Relaxed structures: I41/amd YSi2(001) on Fm-3m BaO(100)

1 cell of YSi2(001) on 1 of BaO(100), with [100] along [011]; the film is strained by −1.3% and −1.3% in the plane and +1.9% along its normal. The learned potential PET-MAD placed the film on the substrate, for up to three pairs of terminations. DFT then relaxed up to 6 Å on each side of the interface, with the rest of the substrate held and the rest of the film rigid, and the same atoms of each slab alone.

The interface (7 Ba, 7 O, 8 Si and 4 Y atoms), relaxed in r2SCAN+rVV10:
26
Lattice="3.9007 0 0 0 3.9007 0 0 0 46.08" pbc="T T F"
Ba 3.9 3.9 7.08
O 1.946 1.942 7.218
O 3.893 0.004 9.752
Ba 1.953 1.954 9.81
Ba 0 0 12.59
O 1.95 1.95 12.59
O 0 0 15.348
Ba 1.95 1.95 15.348
Ba 0 0 18.106
O 1.95 1.95 18.106
Ba 1.953 1.95 20.848
O 0.006 0.001 20.879
Ba 0.005 0.001 23.622
O 1.956 1.951 23.622
Si 1.957 1.951 25.469
Y 0.008 0.001 27.034
Si 1.959 1.952 28.064
Si 0.009 1.952 29.419
Y 1.959 0.001 30.647
Si 0.007 1.952 31.782
Si 0.013 0.003 33.08
Y 1.962 1.954 34.21
Si 0.009 0.003 35.41
Si 1.957 0.003 36.69
Y 0.006 1.952 37.872
Si 1.953 3.9 38.985

The strained slab of I41/amd YSi2(001) alone (8 Si and 4 Y atoms), relaxed in r2SCAN+rVV10:
12
Lattice="3.9007 0 0 0 3.9007 0 0 0 26.88" pbc="T T F"
Si 1.962 1.951 6.826
Y 0.012 0.001 7.932
Si 1.963 1.951 9.106
Si 0.013 1.952 10.42
Y 1.964 0.002 11.638
Si 0.013 1.953 12.785
Si 0.018 0.005 14.084
Y 1.967 1.956 15.213
Si 0.014 0.005 16.413
Si 1.962 0.005 17.693
Y 0.011 1.953 18.875
Si 1.958 0.001 19.988
